Relaxed structures from a DFT study of Sn on S's site in free-standing monolayer 1T-SnS2

They can include metastable forms and reference structures, such as a clean host or a free molecule. Learned potentials proposed many of the starting structures, and made any amorphous part.

A slab (S71Sn37, charge +2), relaxed in r2SCAN+rVV10:
108
Lattice="21.931 0 0 -10.9655 18.9928 0 0 0 19" pbc="T T F"
S -0.09 4.174 7.4
S 3.848 4.31 7.36
S 18.086 4.287 7.461
S 1.851 0.947 7.552
S 7.412 4.261 7.577
S -1.858 7.378 7.605
S 16.389 7.435 7.638
S 5.579 7.465 7.58
S 5.458 1.043 7.683
S 9.14 1.042 7.707
S 12.786 1.042 7.728
S 16.442 1.027 7.725
S 20.127 1.004 7.721
S 10.975 4.231 7.689
S 14.562 4.225 7.667
S 1.832 7.295 7.655
S 9.181 7.44 7.674
S 12.777 7.425 7.693
S -3.657 10.547 7.712
S 0.015 10.509 7.721
S 3.655 10.535 7.738
S 7.338 10.613 7.747
S 14.602 10.594 7.733
S -1.819 13.689 7.746
S -3.657 16.86 7.732
S 0.006 16.857 7.745
S 10.969 10.612 7.759
S -5.485 13.712 7.757
S 1.837 13.69 7.765
S 5.495 13.724 7.798
S 9.164 13.8 7.844
S 12.769 13.772 7.815
S -7.33 16.837 7.759
S 3.666 16.857 7.771
S 7.338 16.883 7.83
S 10.98 17.069 7.987
Sn 1.974 3.197 8.435
Sn 19.852 3.21 8.738
Sn 5.628 3.195 8.947
Sn 3.792 6.399 8.927
Sn -0.071 6.268 9.015
Sn 18.196 6.357 9.036
Sn 9.18 3.163 9.145
Sn 16.356 3.156 9.114
Sn 14.585 6.349 9.134
Sn 7.379 6.368 9.082
Sn 12.773 3.165 9.174
Sn 10.978 6.352 9.16
Sn -1.835 9.476 9.154
Sn 1.825 9.478 9.188
Sn 5.516 9.541 9.171
Sn 9.159 9.533 9.198
Sn 12.789 9.524 9.2
Sn 16.429 9.514 9.166
Sn -3.65 12.647 9.208
Sn 0.004 12.642 9.217
Sn -7.312 12.676 9.237
Sn 3.658 12.659 9.24
Sn -5.466 15.808 9.227
Sn -1.817 15.807 9.209
Sn 1.828 15.811 9.232
Sn -7.317 18.918 9.159
Sn -3.629 18.968 9.177
Sn 0.005 18.973 9.195
Sn 3.638 18.977 9.208
Sn 7.328 12.702 9.266
Sn 10.967 12.693 9.284
Sn 5.481 15.831 9.276
Sn 12.783 15.839 9.323
Sn 7.295 18.987 9.252
Sn 9.156 15.888 9.361
Sn 0.029 0.196 9.52
S 1.665 4.819 10.354
S -1.833 5.096 10.407
S 3.501 2.13 10.462
S 18.322 2.208 10.532
S 5.411 5.221 10.451
S 10.949 2.116 10.649
S 14.609 2.129 10.647
S 7.262 2.158 10.574
S 9.108 5.281 10.598
S 12.786 5.285 10.628
S 16.455 5.273 10.55
S 0.008 8.288 10.574
S 3.649 8.315 10.572
S -3.639 8.366 10.591
S 7.292 8.405 10.616
S 14.628 8.429 10.633
S -5.463 17.973 10.644
S 10.961 8.438 10.654
S -1.814 11.544 10.66
S 1.823 11.545 10.682
S -5.463 11.579 10.675
S 5.472 11.576 10.699
S 9.131 11.599 10.721
S 12.805 11.604 10.709
S -0.002 14.748 10.688
S -7.275 14.77 10.724
S -3.635 14.758 10.683
S 3.64 14.758 10.718
S -1.826 17.943 10.665
S 1.815 17.939 10.683
S 5.455 17.971 10.713
S 7.294 14.786 10.767
S 10.976 14.789 10.8
S -8.993 17.944 10.809
S 9.071 18.011 10.829
Sn 1.193 2.388 11.64

A slab (S71Sn37, charge +2), relaxed in r2SCAN+rVV10:
108
Lattice="21.931 0 0 -10.9655 18.9928 0 0 0 19" pbc="T T F"
S -0.191 4.268 7.275
S 3.918 4.302 7.431
S 18.04 4.298 7.521
S -1.898 7.417 7.641
S 1.848 7.298 7.696
S 16.356 7.449 7.737
S 5.6 7.466 7.688
S 1.906 0.982 7.76
S 16.435 1.027 7.838
S 20.156 1.009 7.844
S 7.358 4.218 7.798
S 14.532 4.229 7.795
S 9.173 7.426 7.824
S 12.757 7.426 7.836
S 0.014 10.518 7.809
S 3.666 10.543 7.829
S -3.673 10.565 7.819
S 5.481 1.02 7.9
S 9.138 1.037 7.89
S 12.777 1.043 7.873
S 10.946 4.227 7.857
S 7.347 10.617 7.865
S 10.966 10.616 7.897
S 14.59 10.605 7.865
S -5.487 13.728 7.902
S -1.817 13.695 7.877
S 1.84 13.696 7.882
S 5.504 13.732 7.911
S -3.647 16.864 7.905
S 0.008 16.86 7.894
S 3.667 16.86 7.897
S 9.175 13.816 7.975
S 12.775 13.793 7.966
S -7.321 16.884 7.961
S 7.352 16.893 7.953
Sn 1.859 3.316 8.193
S 11.003 17.108 8.169
Sn 19.811 3.215 8.771
Sn -0.094 6.3 8.988
Sn 3.799 6.388 8.993
Sn 18.176 6.364 9.093
Sn 5.57 3.143 9.23
Sn 16.334 3.156 9.222
Sn 7.369 6.351 9.235
Sn -1.842 9.486 9.234
Sn 9.163 3.157 9.334
Sn 12.758 3.164 9.324
Sn 10.966 6.35 9.319
Sn 14.571 6.352 9.261
Sn 1.829 9.485 9.262
Sn 5.517 9.539 9.273
Sn 9.153 9.532 9.332
Sn 12.781 9.528 9.339
Sn 16.421 9.519 9.281
Sn -3.648 12.649 9.337
Sn 0.009 12.643 9.332
Sn 3.664 12.663 9.347
Sn 3.638 18.979 9.336
Sn 18.264 0.005 9.367
Sn -7.312 12.679 9.38
Sn 7.332 12.707 9.384
Sn 10.969 12.702 9.421
Sn -5.453 15.804 9.395
Sn -1.808 15.803 9.362
Sn 1.834 15.812 9.364
Sn 5.487 15.838 9.394
Sn -7.262 18.933 9.433
Sn -3.612 18.96 9.378
Sn 0.01 18.972 9.357
Sn -9.13 15.85 9.494
Sn 9.162 15.899 9.501
Sn 0.046 0.201 9.75
S 1.66 4.688 10.254
S -1.794 5.086 10.409
S 18.318 2.237 10.615
S 5.37 5.26 10.602
S 16.47 5.28 10.644
S 0.011 8.251 10.616
S 3.626 8.302 10.644
S -3.627 8.349 10.672
S 7.277 8.412 10.742
S 3.695 2.057 10.811
S 7.295 2.145 10.794
S 10.961 2.114 10.816
S 14.614 2.133 10.777
S 9.102 5.291 10.77
S 12.79 5.289 10.774
S 10.954 8.446 10.798
S 14.632 8.431 10.759
S -1.803 11.522 10.768
S 1.826 11.529 10.78
S -5.455 11.566 10.803
S 5.466 11.571 10.805
S 9.125 11.604 10.848
S 12.803 11.605 10.848
S -3.616 14.73 10.835
S 0.013 14.732 10.822
S 3.649 14.753 10.837
S -1.797 17.924 10.839
S 1.832 17.933 10.824
S 5.461 17.98 10.831
S -7.264 14.75 10.884
S 7.29 14.787 10.888
S 10.973 14.793 10.945
S -5.411 17.917 10.861
S -8.969 17.917 11.013
S 9.04 18.012 10.977
Sn 1.329 2.418 11.725

A slab (S71Sn37), relaxed in r2SCAN+rVV10:
108
Lattice="21.931 0 0 -10.9655 18.9928 0 0 0 19" pbc="T T F"
S 0.087 4.306 7.514
S 3.86 4.333 7.569
S 19.889 0.828 7.664
S 1.882 1.048 7.717
S 5.515 1.038 7.801
S 7.383 4.231 7.797
S -1.863 7.377 7.846
S 1.826 7.392 7.77
S 5.534 7.439 7.777
S 9.171 7.409 7.844
S -0.017 10.554 7.834
S 3.661 10.559 7.842
S 12.794 1.044 7.925
S 9.163 1.052 7.863
S 11 4.221 7.878
S 14.638 4.207 7.929
S 18.2 4.245 7.86
S 12.804 7.395 7.88
S 16.445 7.375 7.891
S -3.661 10.555 7.856
S 7.329 10.585 7.875
S 10.973 10.586 7.901
S 14.611 10.568 7.882
S -5.492 13.723 7.875
S -1.833 13.714 7.867
S 1.824 13.715 7.881
S 5.473 13.714 7.916
S 12.765 13.764 7.947
S -7.336 16.861 7.881
S -3.653 16.864 7.855
S 0.002 16.877 7.89
S 3.643 16.872 7.935
S 16.412 1.042 7.988
S 9.148 13.761 7.966
S 7.283 16.831 7.973
S 10.945 17.011 8.126
Sn -1.721 3.006 8.661
Sn 2.057 3.225 8.778
Sn 5.555 3.153 9.213
Sn -0.008 6.333 9.231
Sn 3.697 6.364 9.172
Sn 3.642 0 9.281
Sn 9.162 3.165 9.32
Sn 7.336 6.344 9.267
Sn 10.975 6.339 9.335
Sn -5.489 9.512 9.334
Sn -1.832 9.503 9.314
Sn 1.828 9.505 9.274
Sn 5.495 9.506 9.303
Sn 9.149 9.511 9.339
Sn -3.664 12.668 9.331
Sn -0.006 12.66 9.325
Sn 3.648 12.656 9.348
Sn -5.492 15.84 9.338
Sn -1.834 15.824 9.337
Sn -3.645 18.985 9.301
Sn 16.429 3.144 9.434
Sn 12.791 3.159 9.382
Sn 14.612 6.335 9.361
Sn 18.261 6.334 9.373
Sn 12.792 9.51 9.353
Sn -7.317 12.681 9.359
Sn 7.306 12.664 9.385
Sn 10.964 12.684 9.414
Sn 1.816 15.817 9.369
Sn 5.461 15.806 9.422
Sn 7.291 18.94 9.423
Sn -0.005 18.985 9.362
Sn 3.628 18.974 9.429
Sn 9.122 15.837 9.494
Sn -9.149 15.866 9.457
Sn -0.03 0.108 9.704
S 1.782 5.065 10.522
S 3.59 2.207 10.592
S 5.455 5.267 10.667
S 0.042 8.418 10.729
S 3.64 8.375 10.723
S 7.297 2.133 10.757
S 10.939 2.115 10.826
S 9.121 5.284 10.773
S 12.782 5.291 10.826
S 16.453 5.283 10.842
S 7.301 8.421 10.766
S 10.962 8.439 10.806
S 14.624 8.447 10.813
S -3.659 8.469 10.794
S -5.475 11.608 10.805
S -1.825 11.595 10.79
S 1.819 11.576 10.783
S 5.455 11.556 10.813
S 9.131 11.581 10.844
S 12.806 11.598 10.839
S 3.618 14.735 10.849
S -7.278 14.761 10.839
S -3.657 14.775 10.801
S -0.019 14.754 10.812
S -1.842 17.94 10.803
S -5.465 17.982 10.766
S 14.572 2.123 10.886
S -1.798 5.542 10.921
S 7.268 14.705 10.896
S 10.969 14.758 10.926
S -8.942 17.914 10.931
S 1.783 17.92 10.858
S 5.427 17.907 10.888
S 18.085 2.008 11.031
S 8.94 17.845 11.013
Sn -1.46 2.978 11.486

A slab (S71Sn37, charge +1, net moment 1 μB), relaxed in r2SCAN+rVV10:
108
Lattice="21.931 0 0 -10.9655 18.9928 0 0 0 19" pbc="T T F"
S 3.82 4.274 7.405
S 1.889 1 7.484
S 0.001 4.2 7.495
S 7.453 4.28 7.515
S 19.951 0.993 7.597
S -1.854 7.378 7.613
S 1.834 7.393 7.568
S 5.522 7.42 7.604
S -0.009 10.557 7.631
S 16.42 1.039 7.745
S 5.437 1.066 7.652
S 9.143 1.06 7.656
S 12.791 1.052 7.706
S 11.012 4.229 7.666
S 14.634 4.214 7.71
S 18.259 4.204 7.7
S 9.177 7.423 7.651
S 12.81 7.398 7.686
S 16.444 7.379 7.679
S -3.665 10.553 7.655
S 3.665 10.559 7.658
S 7.327 10.579 7.7
S 10.969 10.576 7.71
S 14.614 10.561 7.687
S -5.493 13.725 7.686
S -1.838 13.72 7.665
S 1.827 13.716 7.682
S 5.481 13.717 7.73
S 12.765 13.729 7.731
S -7.338 16.852 7.721
S -3.67 16.88 7.663
S -0.002 16.881 7.68
S 3.649 16.872 7.725
S 9.141 13.76 7.777
S 7.295 16.858 7.779
S 10.98 16.926 7.828
Sn 1.974 3.237 8.622
Sn 5.672 3.247 8.856
Sn 21.798 0.139 9.002
Sn -0.011 6.323 9.023
Sn 3.667 6.377 9.012
Sn 9.198 3.173 9.105
Sn 20.037 3.155 9.128
Sn -3.658 6.336 9.141
Sn 10.989 6.346 9.137
Sn 7.35 6.373 9.068
Sn -5.479 9.497 9.137
Sn -1.827 9.491 9.096
Sn 1.82 9.501 9.083
Sn 5.487 9.514 9.126
Sn -3.655 12.657 9.132
Sn -0.006 12.657 9.125
Sn -1.827 15.824 9.134
Sn -7.332 18.957 9.121
Sn -3.628 18.985 9.116
Sn 0.005 18.983 9.149
Sn 12.804 3.166 9.171
Sn 16.425 3.151 9.203
Sn 14.628 6.333 9.164
Sn 9.149 9.51 9.161
Sn 12.799 9.502 9.164
Sn -7.304 12.654 9.163
Sn 3.643 12.657 9.16
Sn 7.299 12.665 9.206
Sn 10.954 12.657 9.213
Sn -5.474 15.824 9.163
Sn 1.816 15.817 9.164
Sn 5.455 15.811 9.223
Sn 12.771 15.779 9.231
Sn 3.63 18.978 9.199
Sn 7.252 18.964 9.241
Sn 9.097 15.834 9.298
S 1.833 5.148 10.362
S 5.449 5.197 10.442
S 3.19 2.07 10.538
S 7.253 2.167 10.512
S 0.023 8.404 10.528
S 3.648 8.391 10.548
S 10.94 2.114 10.617
S -1.779 5.334 10.578
S 9.117 5.278 10.561
S 12.786 5.285 10.625
S 16.461 5.283 10.632
S -3.637 8.444 10.588
S 7.292 8.411 10.591
S 10.964 8.436 10.621
S 14.631 8.446 10.62
S -5.467 11.602 10.613
S -1.823 11.589 10.584
S 1.814 11.575 10.59
S 5.457 11.571 10.635
S 12.804 11.602 10.644
S -7.287 14.752 10.646
S -3.65 14.777 10.611
S -0.018 14.759 10.609
S -1.83 17.95 10.603
S 1.793 17.928 10.643
S -5.443 18.003 10.581
S 14.589 2.113 10.664
S 18.225 2.085 10.684
S 9.127 11.585 10.664
S 3.618 14.745 10.653
S 7.27 14.732 10.711
S 10.961 14.759 10.712
S 5.423 17.922 10.691
S 9.048 17.921 10.717
S -8.797 17.78 10.876
Sn 0.947 0.927 11.595

A slab (S71Sn37, charge +1, net moment 1 μB), relaxed in r2SCAN+rVV10:
108
Lattice="21.931 0 0 -10.9655 18.9928 0 0 0 19" pbc="T T F"
S 1.817 0.961 7.541
S -0.088 4.257 7.541
S 3.852 4.333 7.486
S 5.458 1.071 7.782
S 7.404 4.253 7.764
S -1.88 7.393 7.795
S 1.828 7.357 7.78
S 5.558 7.451 7.762
S -3.663 10.552 7.85
S 0.001 10.552 7.846
S -5.486 13.71 7.85
S -7.329 16.835 7.796
S -3.654 16.883 7.847
S 20.024 1.01 7.88
S 9.146 1.057 7.885
S 11.002 4.218 7.907
S 9.181 7.411 7.861
S 12.804 7.381 7.905
S 16.434 7.366 7.885
S 14.612 10.547 7.875
S 3.66 10.558 7.883
S 7.327 10.585 7.905
S 10.967 10.564 7.904
S -1.823 13.72 7.875
S 1.836 13.724 7.921
S 12.769 13.715 7.885
S 0.01 16.887 7.922
S 16.44 1.046 7.995
S 12.8 1.05 7.961
S 14.645 4.202 7.955
S 18.31 4.174 7.955
S 5.482 13.726 7.96
S 9.134 13.748 7.953
S 3.657 16.884 7.978
S 7.298 16.881 7.993
S 10.943 16.937 7.955
Sn 1.931 3.225 8.499
Sn 5.569 3.198 9.105
Sn 3.727 6.39 9.102
Sn -0.068 6.302 9.177
Sn -7.369 18.949 9.179
Sn 9.168 3.165 9.334
Sn 18.256 6.323 9.341
Sn 7.352 6.355 9.262
Sn -5.484 9.497 9.331
Sn -1.834 9.492 9.298
Sn 1.817 9.5 9.307
Sn 5.497 9.523 9.332
Sn -7.311 12.661 9.331
Sn -3.659 12.66 9.322
Sn -0.004 12.66 9.349
Sn -5.49 15.824 9.299
Sn -1.831 15.825 9.349
Sn 12.776 15.816 9.341
Sn -3.657 18.982 9.309
Sn -0.019 0.079 9.379
Sn -1.772 3.111 9.377
Sn 12.808 3.162 9.415
Sn 16.463 3.153 9.449
Sn 10.984 6.336 9.362
Sn 14.623 6.326 9.387
Sn 9.151 9.51 9.361
Sn 12.798 9.5 9.362
Sn 3.65 12.666 9.395
Sn 7.315 12.677 9.413
Sn 10.963 12.667 9.386
Sn 1.824 15.825 9.415
Sn 9.135 15.848 9.447
Sn 0 18.987 9.396
Sn 18.272 -0.002 9.463
Sn 5.477 15.828 9.456
Sn 3.653 18.988 9.457
S 3.324 2.159 10.484
S 1.704 4.963 10.48
S 5.384 5.22 10.616
S 7.213 2.147 10.726
S 3.638 8.339 10.724
S 0.025 8.369 10.713
S -5.532 17.995 10.714
S 9.09 5.275 10.786
S -1.788 5.356 10.784
S -3.642 8.445 10.783
S 7.285 8.401 10.785
S 10.958 8.438 10.83
S 14.63 8.451 10.825
S -5.477 11.61 10.794
S -1.828 11.584 10.788
S 1.816 11.567 10.817
S 12.806 11.611 10.825
S -7.301 14.781 10.784
S -3.675 14.783 10.788
S -0.025 14.758 10.838
S -9.047 17.931 10.785
S -1.867 17.947 10.819
S 10.924 2.116 10.854
S 14.607 2.12 10.911
S 18.29 2.105 10.921
S 12.778 5.286 10.859
S 16.462 5.294 10.862
S 5.467 11.568 10.852
S 9.138 11.59 10.857
S 3.636 14.749 10.891
S 7.312 14.756 10.909
S 10.987 14.775 10.861
S 1.798 17.932 10.892
S 5.471 17.931 10.927
S 9.139 17.953 10.92
Sn 0.762 2.547 11.514

A slab (S71Sn37, charge +1, net moment 1 μB), relaxed in HSE06:
108
Lattice="21.9573 0 0 -10.9787 19.0156 0 0 0 19" pbc="T T F"
S 3.82 4.276 7.403
S 1.893 0.999 7.485
S 0.012 4.194 7.536
S 7.481 4.3 7.473
S 19.969 0.995 7.606
S 9.146 1.064 7.628
S 11.033 4.24 7.638
S -1.849 7.378 7.626
S 1.833 7.401 7.565
S 5.529 7.426 7.585
S 9.196 7.439 7.626
S -3.669 10.561 7.65
S -0.013 10.565 7.615
S 3.666 10.568 7.628
S -1.848 13.737 7.642
S 1.822 13.73 7.644
S -3.683 16.908 7.649
S -0.012 16.902 7.642
S 16.443 1.043 7.731
S 5.425 1.079 7.661
S 12.805 1.058 7.672
S 14.659 4.223 7.698
S 18.285 4.211 7.715
S 12.835 7.41 7.673
S 16.473 7.387 7.684
S 7.339 10.591 7.671
S 10.989 10.592 7.694
S 14.637 10.574 7.682
S -5.501 13.744 7.678
S 5.486 13.731 7.691
S 12.785 13.747 7.724
S -7.349 16.878 7.725
S 3.649 16.893 7.684
S 9.154 13.777 7.756
S 7.3 16.879 7.755
S 10.995 16.937 7.822
Sn 1.989 3.237 8.626
Sn 5.711 3.272 8.798
Sn 21.825 0.128 8.969
Sn -0.002 6.331 9.028
Sn 3.674 6.394 8.992
Sn 7.368 6.391 9.029
Sn 1.823 9.516 9.05
Sn 9.221 3.18 9.06
Sn 12.822 3.171 9.13
Sn 20.045 3.157 9.148
Sn -3.659 6.346 9.143
Sn 14.65 6.342 9.145
Sn 11.009 6.358 9.1
Sn -5.483 9.51 9.122
Sn -1.827 9.504 9.078
Sn 5.495 9.53 9.082
Sn 9.164 9.527 9.123
Sn 12.818 9.516 9.139
Sn -7.309 12.669 9.143
Sn -3.66 12.674 9.104
Sn -0.008 12.675 9.081
Sn 3.645 12.673 9.105
Sn -5.483 15.846 9.142
Sn -1.833 15.846 9.091
Sn 1.814 15.837 9.104
Sn -7.358 18.983 9.123
Sn -3.635 19.014 9.09
Sn 0.003 19.007 9.095
Sn 3.629 18.999 9.148
Sn 16.438 3.152 9.185
Sn 7.305 12.68 9.16
Sn 10.967 12.672 9.184
Sn 5.455 15.828 9.167
Sn 12.788 15.791 9.218
Sn 7.252 18.978 9.222
Sn 9.097 15.849 9.267
S 1.861 5.182 10.341
S 5.472 5.201 10.387
S 3.104 2.049 10.548
S 7.277 2.184 10.455
S 9.133 5.287 10.501
S 0.03 8.429 10.497
S 3.663 8.417 10.501
S 7.305 8.427 10.535
S -1.821 11.612 10.538
S 1.819 11.598 10.531
S -0.017 14.783 10.544
S -5.447 18.033 10.546
S -1.827 17.975 10.545
S 10.957 2.115 10.555
S 14.593 2.108 10.612
S 12.799 5.289 10.576
S 16.475 5.287 10.604
S -1.78 5.352 10.57
S 10.977 8.447 10.572
S -3.639 8.463 10.563
S 14.648 8.457 10.585
S -5.47 11.617 10.576
S 5.462 11.59 10.571
S 9.133 11.599 10.61
S 12.818 11.615 10.604
S -7.291 14.762 10.611
S -3.65 14.801 10.564
S 3.616 14.763 10.58
S 1.79 17.947 10.572
S 5.407 17.931 10.633
S 18.217 2.074 10.663
S 7.262 14.741 10.651
S 10.966 14.77 10.669
S 9.023 17.914 10.687
S -8.788 17.768 10.862
Sn 0.893 0.838 11.597

A slab (S71Sn37, charge -1, net moment 1 μB), relaxed in r2SCAN+rVV10:
108
Lattice="21.931 0 0 -10.9655 18.9928 0 0 0 19" pbc="T T F"
S 19.885 0.883 7.608
S 0.049 4.412 7.559
S 2.007 0.966 7.716
S 3.741 4.262 7.835
S 5.552 1.044 7.898
S 9.167 1.055 7.934
S 7.337 4.227 7.926
S 10.975 4.224 7.949
S 18.168 4.281 7.882
S -1.854 7.399 7.936
S 1.842 7.414 7.884
S 5.499 7.399 7.92
S 9.144 7.395 7.942
S 12.791 7.394 7.946
S -3.654 10.555 7.933
S -0.006 10.56 7.916
S 3.66 10.558 7.925
S 7.317 10.563 7.947
S 14.615 10.561 7.945
S -5.473 13.706 7.934
S -1.824 13.711 7.928
S 1.829 13.713 7.931
S 5.475 13.709 7.946
S -7.29 16.837 7.924
S 7.289 16.838 7.95
S -3.633 16.865 7.919
S 0.006 16.879 7.935
S 3.642 16.874 7.945
S 12.79 1.051 7.956
S 16.409 1.056 7.982
S 14.62 4.221 7.967
S 16.442 7.388 7.954
S 10.965 10.57 7.958
S 9.148 13.742 7.983
S 12.781 13.742 7.976
S 10.964 16.959 8.067
Sn -1.717 3.061 8.627
Sn 1.897 3.106 9.107
Sn 0.012 6.329 9.332
Sn -7.298 18.985 9.335
Sn 5.501 3.145 9.369
Sn 9.143 3.163 9.407
Sn 12.787 3.162 9.425
Sn -3.66 6.342 9.433
Sn 3.651 6.327 9.361
Sn 7.309 6.331 9.396
Sn 10.963 6.337 9.412
Sn 14.611 6.338 9.415
Sn -5.486 9.511 9.405
Sn -1.824 9.504 9.402
Sn 1.83 9.5 9.375
Sn 5.484 9.496 9.399
Sn 9.14 9.506 9.413
Sn 12.788 9.509 9.414
Sn -7.311 12.678 9.412
Sn -3.656 12.664 9.397
Sn 0.002 12.659 9.389
Sn 3.656 12.658 9.402
Sn 7.311 12.669 9.422
Sn 10.966 12.687 9.443
Sn -5.478 15.829 9.396
Sn -1.826 15.825 9.391
Sn 1.828 15.822 9.4
Sn 5.478 15.819 9.421
Sn -3.64 18.987 9.385
Sn 0.001 18.989 9.409
Sn 3.642 18.981 9.435
Sn 7.316 18.962 9.388
Sn 0.044 0.131 9.544
Sn 16.434 3.154 9.45
Sn -9.135 15.866 9.46
Sn 9.139 15.86 9.472
S 3.677 2.102 10.79
S 1.791 5.264 10.766
S 5.471 5.267 10.834
S 0.021 8.444 10.827
S 3.655 8.422 10.842
S -5.455 17.946 10.835
S 7.321 2.12 10.859
S 10.959 2.111 10.883
S 14.583 2.123 10.905
S 9.136 5.282 10.87
S 12.787 5.288 10.883
S 16.447 5.281 10.885
S 7.311 8.436 10.867
S 10.965 8.444 10.878
S 14.617 8.446 10.876
S -3.674 8.468 10.873
S -5.478 11.608 10.871
S -1.825 11.611 10.863
S 1.828 11.6 10.856
S 5.472 11.589 10.874
S 9.137 11.598 10.89
S 12.799 11.604 10.887
S 7.29 14.737 10.897
S -7.288 14.753 10.883
S -3.645 14.768 10.862
S -0.002 14.765 10.86
S 3.641 14.757 10.875
S 10.971 14.772 10.928
S -8.975 17.903 10.93
S -1.82 17.933 10.864
S 1.806 17.927 10.884
S 5.453 17.92 10.873
S 18.082 1.997 11.028
S -1.816 5.524 10.994
S 8.968 17.884 10.958
Sn -1.446 2.952 11.441

A slab (S71Sn37, charge -1, net moment 1 μB), relaxed in r2SCAN+rVV10:
108
Lattice="21.931 0 0 -10.9655 18.9928 0 0 0 19" pbc="T T F"
S 19.964 0.922 7.559
S 0.042 4.501 7.613
S 2 0.943 7.707
S 10.975 16.797 7.827
S 5.534 1.063 7.917
S 9.154 1.054 7.926
S 12.792 1.054 7.926
S 16.426 1.075 7.932
S 10.956 4.221 7.937
S 18.169 4.288 7.885
S 1.852 7.426 7.95
S 9.121 7.377 7.947
S 12.787 7.384 7.938
S 7.302 10.539 7.932
S 10.961 10.542 7.927
S 14.625 10.542 7.941
S -0.001 10.566 7.942
S 3.656 10.561 7.937
S -5.466 13.692 7.925
S -1.821 13.714 7.928
S 1.831 13.719 7.921
S 5.479 13.71 7.91
S 9.135 13.699 7.904
S 12.803 13.695 7.913
S -7.265 16.831 7.889
S -3.627 16.873 7.91
S 0.007 16.884 7.92
S 3.644 16.886 7.906
S 7.294 16.862 7.873
S 7.281 4.219 7.968
S 14.618 4.227 7.951
S -1.848 7.42 7.986
S 5.463 7.363 7.975
S 16.45 7.388 7.966
S -3.652 10.556 7.954
S 3.588 4.184 8.061
Sn -1.682 3.126 8.627
Sn -10.878 18.971 9.105
Sn 9.141 15.836 9.345
Sn -7.294 18.987 9.331
Sn 7.319 18.984 9.327
Sn 10.964 0.001 9.39
Sn 9.123 3.16 9.404
Sn 12.779 3.162 9.4
Sn 16.435 3.166 9.432
Sn 0.029 6.342 9.396
Sn 7.288 6.319 9.434
Sn 10.952 6.33 9.404
Sn 14.609 6.338 9.412
Sn -5.483 9.507 9.422
Sn -1.824 9.516 9.438
Sn 1.832 9.506 9.416
Sn 5.476 9.492 9.411
Sn 9.131 9.492 9.398
Sn 12.786 9.498 9.401
Sn -7.306 12.661 9.396
Sn -3.651 12.664 9.403
Sn 0.005 12.665 9.394
Sn 3.659 12.663 9.39
Sn 7.312 12.663 9.383
Sn 10.965 12.666 9.38
Sn -9.11 15.825 9.359
Sn -5.47 15.819 9.374
Sn -1.824 15.828 9.383
Sn 1.831 15.828 9.379
Sn 5.482 15.824 9.36
Sn -3.654 18.99 9.388
Sn 3.65 18.987 9.396
Sn 1.737 3.056 9.529
Sn 5.452 3.143 9.455
Sn 3.626 6.313 9.469
Sn -3.653 6.353 9.454
S -7.314 14.76 10.849
S 3.663 14.776 10.844
S 7.328 14.783 10.826
S 10.967 14.787 10.821
S -9.118 17.923 10.785
S -5.474 17.909 10.827
S 5.492 17.916 10.818
S 9.131 17.975 10.758
S 3.77 1.987 10.924
S 7.341 2.102 10.876
S 10.966 2.106 10.864
S 14.586 2.114 10.869
S 5.487 5.273 10.922
S 9.143 5.275 10.878
S 12.784 5.279 10.869
S 16.44 5.277 10.884
S 7.319 8.449 10.879
S 10.961 8.444 10.866
S 14.605 8.444 10.877
S -3.688 8.472 10.906
S 0.003 8.48 10.875
S 3.677 8.477 10.89
S -5.489 11.617 10.877
S -1.828 11.634 10.881
S 1.836 11.629 10.868
S 5.494 11.627 10.86
S 9.142 11.611 10.851
S 12.784 11.608 10.857
S -3.647 14.77 10.856
S 0.007 14.779 10.853
S -1.818 17.932 10.854
S 1.826 17.933 10.855
S 18.062 1.976 10.994
S 1.791 5.441 10.955
S -1.831 5.506 11.034
Sn -1.461 2.945 11.441
